Relaxed structures: Pm-3m ScPt3(110) on Pnma GeSe(001)

2 cells of ScPt3(110) on 1 of GeSe(001), with [001] along [010]; the film is strained by −3.0% and −4.7% in the plane and +4.9% along its normal. The learned potential PET-MAD placed the film on the substrate, for up to three pairs of terminations. DFT then relaxed up to 6 Å on each side of the interface, with the rest of the substrate held and the rest of the film rigid, and the same atoms of each slab alone.

The interface (20 Ge, 30 Pt, 10 Sc and 20 Se atoms), relaxed in r2SCAN+rVV10:
80
Lattice="3.7854 0 0 0 10.9043 0 0 0 50.4" pbc="T T F"
Ge 2.84 0.512 6.643
Se 2.836 9.196 7.923
Se 0.948 1.534 8.003
Ge 0.944 4.102 8.468
Ge 0.943 9.579 9.603
Se 2.836 3.809 10.137
Se 0.947 7.088 10.218
Ge 2.839 1.29 10.789
Ge 2.841 6.818 11.913
Se 0.946 1.612 12.475
Se 2.839 9.292 12.578
Ge 0.946 4.108 13.058
Ge 0.946 9.56 14.281
Se 2.839 3.84 14.76
Se 0.946 7.064 14.864
Ge 2.839 1.344 15.343
Ge 2.839 6.796 16.566
Se 0.946 1.612 17.046
Se 2.839 9.292 17.149
Ge 0.946 4.108 17.629
Ge 0.946 9.56 18.852
Se 2.839 3.84 19.332
Se 0.946 7.064 19.435
Ge 2.839 1.344 19.915
Ge 2.839 6.796 21.137
Se 0.946 1.612 21.617
Se 2.839 9.292 21.72
Ge 0.946 4.108 22.2
Ge 0.946 9.56 23.423
Se 2.839 3.84 23.903
Se 0.944 7.081 23.938
Ge 2.856 1.34 24.641
Ge 2.838 6.601 25.567
Se 0.968 1.298 26.319
Se 2.865 8.907 26.812
Se 2.889 4.221 27.383
Ge 0.977 8.344 28.416
Ge 0.992 2.884 28.489
Se 2.88 0.15 29.403
Ge 2.88 5.431 29.51
Pt 0.987 6.873 30.363
Pt 0.986 9.584 30.532
Pt 0.986 1.487 30.619
Pt 0.987 4.166 30.682
Pt 2.879 8.219 31.987
Pt 2.879 2.788 32.117
Sc 2.879 0.063 32.185
Sc 2.88 5.527 32.262
Pt 0.987 6.904 33.518
Pt 0.987 9.591 33.497
Pt 0.987 1.417 33.555
Pt 0.987 4.147 33.574
Pt 2.879 0.047 35.022
Sc 2.879 2.777 35.046
Pt 2.88 5.522 35.03
Sc 2.88 8.243 35.026
Pt 0.987 1.419 36.487
Pt 0.987 4.145 36.487
Pt 0.987 6.871 36.487
Pt 0.987 9.597 36.487
Sc 2.879 0.056 37.96
Pt 2.879 2.782 37.96
Sc 2.879 5.508 37.96
Pt 2.879 8.234 37.96
Pt 0.987 1.418 39.422
Pt 0.986 4.147 39.422
Pt 0.987 6.87 39.422
Pt 0.986 9.599 39.422
Pt 2.88 0.058 40.913
Sc 2.879 2.782 40.868
Pt 2.88 5.51 40.913
Sc 2.879 8.235 40.868
Pt 0.986 1.4 42.412
Pt 0.986 4.162 42.411
Pt 0.986 6.852 42.412
Pt 0.986 9.615 42.411
Sc 2.878 0.057 43.737
Pt 2.878 2.78 43.671
Sc 2.878 5.509 43.737
Pt 2.878 8.232 43.671

The strained slab of Pm-3m ScPt3(110) alone (30 Pt and 10 Sc atoms), relaxed in r2SCAN+rVV10:
40
Lattice="3.7854 0 0 0 10.9043 0 0 0 26.88" pbc="T T F"
Pt 0.987 1.383 6.91
Pt 0.987 4.139 6.91
Pt 0.987 6.835 6.91
Pt 0.987 9.591 6.91
Sc 2.88 0.035 8.28
Sc 2.88 5.487 8.28
Pt 2.88 2.76 8.355
Pt 2.88 8.213 8.355
Pt 0.987 1.404 9.81
Pt 0.987 4.117 9.81
Pt 0.987 6.856 9.81
Pt 0.987 9.569 9.81
Pt 2.88 0.034 11.253
Sc 2.88 2.76 11.27
Pt 2.88 5.486 11.253
Sc 2.88 8.212 11.27
Pt 0.987 1.397 12.709
Pt 0.987 4.123 12.709
Pt 0.987 6.849 12.709
Pt 0.987 9.575 12.709
Sc 2.88 0.034 14.182
Pt 2.88 2.76 14.182
Sc 2.88 5.486 14.182
Pt 2.88 8.212 14.182
Pt 0.987 1.396 15.643
Pt 0.987 4.124 15.644
Pt 0.987 6.848 15.643
Pt 0.987 9.576 15.644
Pt 2.88 0.036 17.134
Sc 2.879 2.76 17.09
Pt 2.88 5.488 17.134
Sc 2.879 8.212 17.09
Pt 0.987 1.377 18.634
Pt 0.987 4.14 18.632
Pt 0.987 6.83 18.634
Pt 0.987 9.592 18.632
Pt 2.879 2.757 19.892
Pt 2.879 8.21 19.892
Sc 2.878 0.034 19.959
Sc 2.878 5.486 19.959

The interface (20 Ge, 30 Pt, 10 Sc and 20 Se atoms), relaxed in r2SCAN+rVV10:
80
Lattice="3.7854 0 0 0 10.9043 0 0 0 50.4" pbc="T T F"
Ge 2.84 0.512 6.512
Se 2.836 9.196 7.792
Se 0.948 1.534 7.872
Ge 0.944 4.102 8.337
Ge 0.943 9.579 9.472
Se 2.836 3.809 10.005
Se 0.947 7.088 10.086
Ge 2.839 1.29 10.657
Ge 2.841 6.818 11.782
Se 0.946 1.612 12.344
Se 2.839 9.292 12.447
Ge 0.946 4.108 12.927
Ge 0.946 9.56 14.149
Se 2.839 3.84 14.629
Se 0.946 7.064 14.732
Ge 2.839 1.344 15.212
Ge 2.839 6.796 16.435
Se 0.946 1.612 16.915
Se 2.839 9.292 17.018
Ge 0.946 4.108 17.498
Ge 0.946 9.56 18.72
Se 2.839 3.84 19.2
Se 0.946 7.064 19.303
Ge 2.839 1.344 19.783
Ge 2.839 6.796 21.006
Se 0.946 1.612 21.486
Se 2.839 9.292 21.589
Ge 0.946 4.108 22.069
Ge 0.946 9.56 23.292
Se 2.839 3.84 23.771
Ge 2.741 1.332 23.931
Se 0.99 7.181 24.169
Se 0.876 1.168 25.617
Ge 2.892 6.713 25.874
Se 2.91 8.965 27.066
Ge 2.028 2.439 27.438
Se 1.069 6.074 28.482
Se 1.28 0.558 28.882
Ge 1.107 8.677 28.945
Ge 1.068 3.756 29.454
Sc 2.972 6.239 30.519
Pt 3.006 8.941 30.685
Sc 3.073 0.836 30.792
Pt 2.981 3.519 30.912
Pt 1.109 7.593 32.143
Pt 1.097 4.927 32.248
Pt 1.127 10.313 32.234
Pt 1.119 2.153 32.326
Pt 3.01 0.773 33.731
Pt 2.995 6.27 33.672
Sc 3.008 8.961 33.732
Sc 3.001 3.534 33.789
Pt 1.111 2.144 35.225
Pt 1.105 4.9 35.206
Pt 1.108 7.604 35.206
Pt 1.112 10.329 35.218
Sc 3.002 0.794 36.667
Pt 3.002 3.52 36.667
Sc 3.002 6.246 36.667
Pt 3.002 8.972 36.667
Pt 1.109 2.157 38.14
Pt 1.109 4.883 38.14
Pt 1.109 7.609 38.14
Pt 1.109 10.335 38.14
Pt 3.003 0.796 39.595
Sc 3.003 3.521 39.592
Pt 3.003 6.248 39.595
Sc 3.003 8.973 39.592
Pt 1.11 2.161 41.039
Pt 1.11 4.882 41.039
Pt 1.11 7.613 41.039
Pt 1.11 10.334 41.039
Pt 3.004 3.523 42.506
Pt 3.004 8.975 42.506
Sc 3.004 0.798 42.57
Sc 3.004 6.251 42.57
Pt 1.11 2.147 43.927
Pt 1.111 4.901 43.924
Pt 1.11 7.6 43.927
Pt 1.111 10.354 43.924

The strained slab of Pm-3m ScPt3(110) alone (30 Pt and 10 Sc atoms), relaxed in r2SCAN+rVV10:
40
Lattice="3.7854 0 0 0 10.9043 0 0 0 26.88" pbc="T T F"
Sc 2.987 0.752 6.931
Sc 2.987 6.204 6.931
Pt 2.987 3.478 7.021
Pt 2.987 8.93 7.021
Pt 1.094 2.092 8.242
Pt 1.094 4.864 8.243
Pt 1.094 7.544 8.242
Pt 1.094 10.316 8.243
Pt 2.987 0.752 9.763
Sc 2.987 3.478 9.797
Pt 2.987 6.204 9.763
Sc 2.987 8.93 9.797
Pt 1.094 2.113 11.242
Pt 1.094 4.842 11.242
Pt 1.094 7.565 11.242
Pt 1.094 10.294 11.242
Sc 2.987 0.751 12.698
Pt 2.987 3.478 12.698
Sc 2.987 6.204 12.698
Pt 2.987 8.93 12.698
Pt 1.094 2.115 14.171
Pt 1.094 4.841 14.171
Pt 1.094 7.567 14.171
Pt 1.094 10.293 14.171
Pt 2.988 0.753 15.626
Sc 2.988 3.478 15.623
Pt 2.988 6.205 15.626
Sc 2.988 8.93 15.623
Pt 1.095 2.119 17.07
Pt 1.095 4.84 17.07
Pt 1.095 7.571 17.07
Pt 1.095 10.292 17.07
Pt 2.989 3.481 18.537
Pt 2.989 8.933 18.537
Sc 2.989 0.756 18.6
Sc 2.989 6.208 18.6
Pt 1.095 2.105 19.958
Pt 1.096 4.859 19.954
Pt 1.095 7.557 19.958
Pt 1.096 10.311 19.954
